Relaxed structures from a DFT study of interstitial H near the interface of SiO2 on the polar faces of 4H-SiC

They can include metastable forms and reference structures, such as a clean host or a free molecule. Learned potentials proposed many of the starting structures, and made any amorphous part.

A periodic cell (C182H17O126Si240, charge -1), relaxed in HSE06:
565
Lattice="10.6704 11.089 0 -11.524 11.089 0 -0.8096 0.6209 25.9901" pbc="T T T"
Si 0.609 3.768 0.28
C 4.059 4.652 0.524
C 3.622 15.727 0.517
C 1.893 2.394 0.564
C -1.143 3.057 0.646
C -7.938 7.635 0.637
C -4.945 6.864 0.718
C 6.141 6.87 0.724
C 3.152 7.62 0.678
C -2.828 9.035 0.715
C 8.257 9.04 0.718
C 10.406 11.223 0.749
C -6.602 12.732 0.657
C 4.503 12.718 0.661
C 0.532 16.397 0.737
C -1.88 6.035 0.776
C 0.173 8.286 0.844
C -5.804 9.825 0.79
C 5.292 9.815 0.802
C -8.801 10.59 0.752
C 2.308 10.556 0.782
C -0.684 11.208 0.788
C -3.572 12.14 0.752
C 7.499 12.122 0.78
C 1.453 13.473 0.777
C -1.518 14.148 0.809
C -4.498 14.988 0.8
C 6.591 14.981 0.814
C -2.35 17.168 0.817
C -0.254 19.393 0.81
C 1.054 5.353 0.918
Si 2.717 5.842 1.247
Si -7.932 14.018 1.211
Si 3.196 13.987 1.243
Si 2.316 16.949 1.181
Si -3.217 7.302 1.327
Si -6.225 8.091 1.339
Si -4.07 10.328 1.284
Si 7.014 10.328 1.304
Si -10.094 11.817 1.342
Si -5.802 16.226 1.314
Si 5.302 16.221 1.312
Si 1.457 19.932 1.343
Si -2.344 4.315 1.378
Si -0.169 6.527 1.435
Si 4.853 8.086 1.355
Si 1.88 8.811 1.374
Si -1.115 9.495 1.396
Si 4.022 11.042 1.378
Si -7.079 11.057 1.362
Si 1.025 11.751 1.395
Si -4.941 13.273 1.364
Si 6.155 13.269 1.391
Si 0.173 14.674 1.399
Si -2.795 15.418 1.405
Si -0.662 17.687 1.444
Si -3.685 18.42 1.361
Si -1.554 20.612 1.373
Si -1.458 1.414 1.46
Si -1.9 12.459 1.516
H 0.611 3.667 2.367
C 2.318 16.941 3.132
C 2.796 5.87 3.209
C -3.216 7.319 3.223
C -6.225 8.081 3.222
C 4.88 8.086 3.242
C -4.07 10.319 3.2
C 7.027 10.321 3.214
C -7.074 11.048 3.242
C -10.068 11.789 3.239
C -4.939 13.249 3.248
C -7.924 14.004 3.153
C 3.189 13.994 3.173
C -5.795 16.213 3.217
C 5.293 16.209 3.21
C -3.653 18.419 3.245
C 1.473 19.91 3.231
C -2.354 4.36 3.263
C -0.236 6.595 3.32
C 1.9 8.814 3.261
C -1.106 9.534 3.277
C 4.029 11.043 3.258
C 1.035 11.764 3.276
C -1.929 12.487 3.348
C 9.174 12.502 3.313
C 6.156 13.252 3.268
C 0.188 14.706 3.275
C -2.791 15.456 3.276
C -0.654 17.673 3.296
C -1.53 20.628 3.256
C 0.621 3.623 3.447
Si -3.655 5.597 3.847
Si -4.504 8.571 3.827
Si 6.588 8.584 3.849
Si -8.353 12.289 3.847
Si -6.229 14.488 3.841
Si 1.91 15.223 3.826
Si 4.017 17.44 3.828
Si 1.065 18.175 3.85
Si 0.199 1.902 3.949
Si 2.353 4.158 3.862
Si -0.661 4.877 3.928
Si 4.459 6.359 3.866
Si 1.494 7.072 3.872
Si -1.514 7.811 3.897
Si -7.496 9.32 3.863
Si 3.601 9.312 3.881
Si 0.612 10.03 3.893
Si -2.377 10.758 3.907
Si 8.723 10.775 3.889
Si -5.363 11.526 3.862
Si 5.736 11.527 3.876
Si 2.752 12.274 3.865
Si -0.222 12.991 3.929
Si -3.234 13.732 3.897
Si 7.873 13.736 3.893
Si 4.876 14.486 3.857
Si -1.083 15.943 3.897
Si -4.089 16.693 3.863
Si -1.948 18.91 3.888
Si 0.187 21.14 3.863
C -3.658 5.603 5.746
C -4.51 8.57 5.732
C 6.59 8.576 5.748
C -6.217 14.478 5.747
C 1.914 15.223 5.738
C 4.022 17.441 5.731
C 1.064 18.172 5.747
C 0.193 1.895 5.821
C 2.353 4.137 5.772
C -0.666 4.866 5.806
C 4.467 6.359 5.765
C 1.491 7.082 5.772
C -1.521 7.821 5.785
C -7.493 9.313 5.758
C 3.605 9.312 5.777
C 0.616 10.038 5.788
C -2.38 10.764 5.787
C 8.721 10.769 5.776
C -5.36 11.513 5.755
C 5.738 11.514 5.767
C -8.347 12.274 5.758
C 2.753 12.27 5.769
C -0.23 12.995 5.803
C -3.232 13.73 5.777
C 7.869 13.73 5.778
C 4.88 14.479 5.755
C -1.083 15.948 5.775
C -4.081 16.694 5.755
C -1.941 18.909 5.771
C 0.193 21.132 5.765
Si 0.638 3.639 6.389
Si -2.374 4.37 6.382
Si 2.767 5.857 6.399
Si -0.221 6.592 6.384
Si -3.236 7.334 6.362
Si -6.215 8.076 6.366
Si 4.888 8.079 6.386
Si -9.193 8.81 6.382
Si 1.904 8.804 6.399
Si -1.093 9.54 6.404
Si -4.087 10.283 6.393
Si 7.015 10.288 6.397
Si -7.067 11.037 6.385
Si 4.033 11.033 6.398
Si -10.045 11.765 6.407
Si 1.051 11.764 6.408
Si -1.95 12.492 6.388
Si 9.148 12.492 6.394
Si -4.944 13.234 6.375
Si 6.157 13.235 6.38
Si -7.913 13.99 6.397
Si 3.182 13.989 6.391
Si 0.211 14.726 6.382
Si -2.798 15.458 6.375
Si -5.793 16.208 6.37
Si 5.3 16.209 6.36
Si 2.333 16.942 6.381
Si -0.645 17.678 6.368
Si -3.66 18.426 6.364
Si -1.515 20.635 6.391
C -5.374 5.12 8.245
C -3.24 7.339 8.24
C -0.639 17.679 8.245
C -3.662 18.43 8.24
C 0.643 3.635 8.269
C -2.372 4.364 8.261
C 2.761 5.852 8.296
C -0.214 6.593 8.26
C -6.213 8.072 8.263
C 4.888 8.076 8.279
C -9.192 8.806 8.275
C 1.906 8.807 8.29
C -1.088 9.544 8.29
C -4.086 10.285 8.286
C 7.014 10.29 8.291
C -7.065 11.028 8.285
C 4.033 11.03 8.295
C -10.044 11.765 8.298
C 1.051 11.767 8.299
C -1.949 12.487 8.26
C 9.146 12.487 8.266
C -4.944 13.221 8.26
C 6.152 13.223 8.265
C -7.908 13.978 8.295
C 3.184 13.982 8.29
C 0.217 14.725 8.261
C -2.793 15.453 8.254
C -5.795 16.205 8.253
C 2.33 16.938 8.28
C -1.513 20.634 8.279
Si -1.937 6.122 8.828
Si -1.484 14.2 8.849
Si -4.532 14.951 8.837
Si 6.561 14.954 8.839
Si -2.361 17.211 8.823
Si -1.058 3.113 8.852
Si 1.052 5.354 8.915
Si -4.936 6.838 8.887
Si -7.91 7.573 8.911
Si 3.189 7.575 8.923
Si 0.197 8.309 8.907
Si -2.803 9.051 8.902
Si -5.791 9.79 8.918
Si 5.309 9.794 8.926
Si -8.766 10.529 8.914
Si 2.331 10.53 8.92
Si -11.762 11.274 8.908
Si -0.666 11.273 8.91
Si -3.651 12.012 8.913
Si 7.446 12.015 8.919
Si -6.641 12.745 8.941
Si 4.454 12.749 8.942
Si -9.614 13.497 8.927
Si 1.482 13.497 8.927
Si -7.49 15.703 8.921
Si 3.605 15.705 8.917
Si 0.625 16.442 8.909
Si -5.359 17.927 8.89
Si -0.23 19.398 8.896
Si -3.227 20.144 8.901
C -1.045 3.097 10.712
C -1.936 6.125 10.675
C -1.47 14.185 10.71
C -4.539 14.938 10.686
C 6.553 14.941 10.689
C -2.361 17.213 10.671
C 1.052 5.347 10.824
C -4.934 6.834 10.784
C -7.905 7.572 10.818
C 3.194 7.574 10.826
C 0.194 8.3 10.796
C -2.802 9.048 10.796
C -5.789 9.787 10.823
C 5.31 9.791 10.829
C -8.769 10.528 10.803
C 2.327 10.53 10.807
C -11.765 11.279 10.799
C -0.669 11.279 10.802
C -3.645 12.014 10.824
C 7.45 12.017 10.829
C -9.615 13.503 10.832
C 1.48 13.503 10.833
C -7.484 15.701 10.826
C 3.61 15.702 10.824
C 0.625 16.435 10.818
C -5.357 17.924 10.786
C -0.233 19.389 10.787
C -3.228 20.14 10.796
C -6.642 12.741 10.869
C 4.452 12.745 10.871
Si -2.366 4.358 11.09
Si -2.791 15.447 11.089
Si -5.328 5.097 11.388
Si -0.258 6.565 11.396
Si -3.217 7.302 11.384
Si -9.201 8.803 11.414
Si 1.897 8.804 11.419
Si -1.085 9.546 11.394
Si -4.077 10.282 11.434
Si 7.021 10.285 11.439
Si -10.052 11.769 11.405
Si 1.044 11.769 11.409
Si -4.917 13.255 11.448
Si -5.751 16.185 11.385
Si -0.684 17.654 11.392
Si -3.641 18.393 11.383
Si -1.51 20.636 11.391
Si -1.51 1.43 11.454
Si 0.603 3.625 11.455
Si 2.766 5.849 11.451
Si -6.198 8.064 11.46
Si 4.902 8.066 11.463
Si -7.075 11.001 11.478
Si 4.02 11.004 11.48
Si -1.937 12.518 11.453
Si 6.177 13.258 11.452
Si -7.921 13.993 11.497
Si 3.173 13.994 11.501
Si 0.176 14.714 11.456
Si 2.337 16.937 11.451
C -2.359 4.338 12.814
C -2.783 15.428 12.812
C -5.281 5.082 13.268
C -0.286 6.532 13.295
C -3.197 7.269 13.278
C -9.219 8.797 13.289
C 1.878 8.798 13.293
C -1.082 9.558 13.263
C -4.076 10.279 13.322
C 7.021 10.282 13.327
C -10.047 11.768 13.262
C 1.048 11.767 13.267
C -5.704 16.171 13.263
C -0.711 17.621 13.291
C -3.622 18.359 13.278
C -1.507 20.648 13.26
C -1.514 1.454 13.431
C 0.564 3.627 13.407
C 2.787 5.862 13.354
C -6.179 8.056 13.402
C 4.921 8.059 13.403
C -7.077 10.98 13.401
C 4.017 10.983 13.4
C -1.942 12.542 13.431
C -4.902 13.267 13.379
C 6.193 13.268 13.385
C 0.136 14.715 13.41
C 2.357 16.949 13.356
C -7.939 14.011 13.458
C 3.153 14.011 13.465
Si -0.904 4.793 13.84
Si -3.459 5.437 13.788
Si -1.502 7.814 13.84
Si -1.33 15.883 13.84
Si -3.885 16.527 13.785
Si -1.927 18.904 13.837
Si -2.742 2.883 13.873
Si -6.543 6.299 13.919
Si 4.559 6.3 13.914
Si 1.421 7.072 13.89
Si -10.479 10.048 13.878
Si 0.616 10.045 13.881
Si -2.369 10.773 13.928
Si 8.73 10.775 13.927
Si -3.168 13.972 13.87
Si 0.993 18.162 13.889
Si 0.226 1.875 13.989
Si 2.25 4.197 14.028
Si -4.434 8.526 13.953
Si 6.666 8.527 13.956
Si -7.542 9.215 14.03
Si 3.557 9.218 14.029
Si -5.352 11.516 13.957
Si 5.74 11.518 13.961
Si -8.362 12.237 13.958
Si 2.731 12.236 13.965
Si -0.203 12.961 13.995
Si -6.173 14.505 13.954
Si 4.92 14.505 13.96
Si 1.818 15.287 14.039
C -2.377 4.409 15.129
C -2.804 15.498 15.128
H 1.258 7.143 15.337
H 0.832 18.233 15.337
O -6.306 6.162 15.549
O 4.807 6.167 15.54
O -1.559 7.939 15.47
O -10.428 10.214 15.522
O 0.665 10.206 15.526
O -1.979 19.029 15.467
O 0.429 1.658 15.65
O 2.005 4.482 15.641
O -4.108 8.556 15.584
O 6.997 8.556 15.586
O -7.773 8.934 15.648
O 3.33 8.95 15.648
O -2.366 10.505 15.558
O 8.738 10.507 15.557
O -5.446 11.514 15.573
O 5.618 11.516 15.576
O -8.572 12.115 15.588
O 2.519 12.109 15.596
O -6.003 14.721 15.583
O 5.079 14.718 15.59
O -0.001 12.739 15.656
O 1.563 15.572 15.656
Si -2.613 8.994 16.12
Si -3.031 20.085 16.119
H -2.394 4.449 16.214
Si -9.996 11.631 16.213
Si 1.096 11.62 16.223
H -2.822 15.538 16.213
Si -6.326 16.008 16.507
Si 4.754 16.003 16.517
H -0.704 1.749 17.077
Si 2.413 5.142 17.068
O 2.452 6.754 17.062
Si -8.03 8.241 17.107
Si 3.086 8.246 17.101
Si -5.289 11.814 17.135
Si 5.784 11.819 17.137
H -1.116 12.844 17.083
Si 1.967 16.221 17.092
O 2.004 17.836 17.085
O -4.053 12.83 17.32
O 7.006 12.855 17.299
O -7.633 15.671 17.39
O 3.448 15.663 17.402
O -5.241 16.368 17.642
O -4.831 5.27 17.652
O -2.353 8.925 17.687
O -6.618 12.536 17.721
O -2.764 20.013 17.686
O -6.578 8.179 17.8
O 4.545 8.176 17.778
O 6.081 10.39 17.849
O -9.879 11.487 17.813
O 1.205 11.463 17.824
O 4.452 12.517 17.751
O -1.103 1.505 17.922
O -5.029 10.382 17.856
O -1.488 12.622 17.945
O -9.028 9.092 18.055
O 2.09 9.083 18.063
O 1.513 4.595 18.287
O 1.078 15.671 18.324
Si -2.904 13.214 18.387
Si 8.165 13.217 18.363
O -2.391 3.75 18.483
O -2.814 14.836 18.515
Si -5.526 9.053 18.64
Si 5.586 9.056 18.627
O -2.155 6.454 18.695
O -2.577 17.534 18.684
Si -2.716 7.96 18.926
Si -9.623 10.316 18.931
Si 1.472 10.292 18.945
Si -3.125 19.044 18.921
O -4.328 8.046 19.033
O -4.735 19.149 19.038
Si -6.953 13.296 19.113
Si 4.121 13.284 19.143
Si -5.215 5.014 19.247
O -8.509 13.691 19.218
Si -5.64 16.118 19.235
O 2.563 13.686 19.264
O -6.021 14.561 19.386
O 5.056 14.551 19.398
Si -2.396 5.04 19.464
Si -2.828 16.136 19.479
Si 1.908 3.703 19.594
Si 1.459 14.789 19.645
H -6.259 5.909 19.734
O 0.08 9.962 19.686
O 7.724 12.51 19.749
H -6.693 17.009 19.71
O -0.355 21.101 19.659
O -3.329 12.503 19.776
O 4.86 9.546 19.966
O -6.229 9.55 19.992
O 0.552 2.959 20.066
O -3.866 5.195 20.123
O -8.581 10.657 20.143
O -4.301 16.308 20.125
O 2.509 10.642 20.158
O 0.106 14.08 20.178
O -2.441 19.619 20.249
O -2.064 8.564 20.256
O -6.555 12.246 20.262
O 4.52 12.238 20.296
O -1.288 4.795 20.602
O -1.74 15.914 20.643
Si 4.057 10.743 20.667
Si -7.036 10.766 20.661
O 2.462 4.654 20.812
Si -1.006 9.63 20.841
Si -1.43 20.74 20.811
O 2.01 15.73 20.871
Si -0.471 3.522 21.197
Si 8.236 12.212 21.248
O -1.835 10.935 21.322
O 9.207 10.914 21.286
Si -2.833 12.212 21.281
Si -0.936 14.661 21.287
O -1.512 2.394 21.655
O -1.969 13.514 21.726
O 1.014 6.624 21.779
O 0.62 17.759 21.758
Si 1.674 5.186 22.14
O -0.282 8.92 22.102
O -0.655 20.082 22.072
O 4.531 10.634 22.21
O -6.588 10.695 22.214
O -4.163 11.995 22.198
O 6.913 12.013 22.178
Si 1.228 16.313 22.175
O 0.496 4.084 22.365
O -0.009 15.278 22.481
Si 0.123 7.52 22.794
Si -0.229 18.698 22.767
Si 5.617 11.517 23.047
O -1.228 6.671 23.15
Si -5.467 11.52 23.063
O -1.556 17.867 23.22
O 2.543 5.44 23.482
O 2.104 16.565 23.509
O -6.261 12.669 23.841
O 4.754 12.651 23.77
O -2.828 4.382 23.981
O 0.729 18.96 24.048
O 1.068 7.801 24.092
O -2.709 15.556 24.135
O -1.598 1.979 24.267
Si -1.734 5.615 24.273
O -6.047 6.004 24.323
O 3.863 8.139 24.31
O -7.158 8.219 24.296
O -4.399 8.221 24.334
O 6.626 8.26 24.309
O 2.279 10.038 24.344
O -8.802 10.097 24.323
O -4.946 10.618 24.282
O 6.17 10.673 24.294
O -11.131 11.378 24.32
O -8.844 12.637 24.334
O -1.783 13.131 24.343
O -7.386 14.788 24.259
O 3.679 14.778 24.255
O -6.455 17.083 24.328
O -2.399 10.392 24.359
O -0.018 11.276 24.357
O 2.215 12.623 24.39
O -2.809 21.422 24.364
Si -1.948 16.969 24.499
Si -7.852 16.261 24.624
Si 3.244 16.254 24.625
O -0.449 4.703 24.667
Si -5.787 7.517 24.847
Si 2.356 8.492 24.812
Si -8.67 8.558 24.778
Si -7.419 13.288 24.762
Si 3.657 13.274 24.76
Si 5.273 7.516 24.85
Si -3.783 9.671 24.857
Si 7.295 9.673 24.854
Si -9.626 11.341 24.896
Si 1.481 11.292 24.93
Si -1.479 11.641 24.918
Si 9.571 11.653 24.877
Si -2.579 3.086 24.968
Si -2.739 14.218 25.08
O -2.445 6.624 25.343
O -0.541 16.757 25.318
O -4.084 13.235 25.367
O 6.798 13.195 25.374
O -2.981 17.868 25.373
H -10.225 13.825 25.513
H -0.648 8.843 25.74
H 4.453 10.441 25.699
H -6.637 10.452 25.687
H 0.562 14.098 25.673
H -5.283 15.603 25.696
H 5.802 15.586 25.71
H -1.087 19.966 25.706
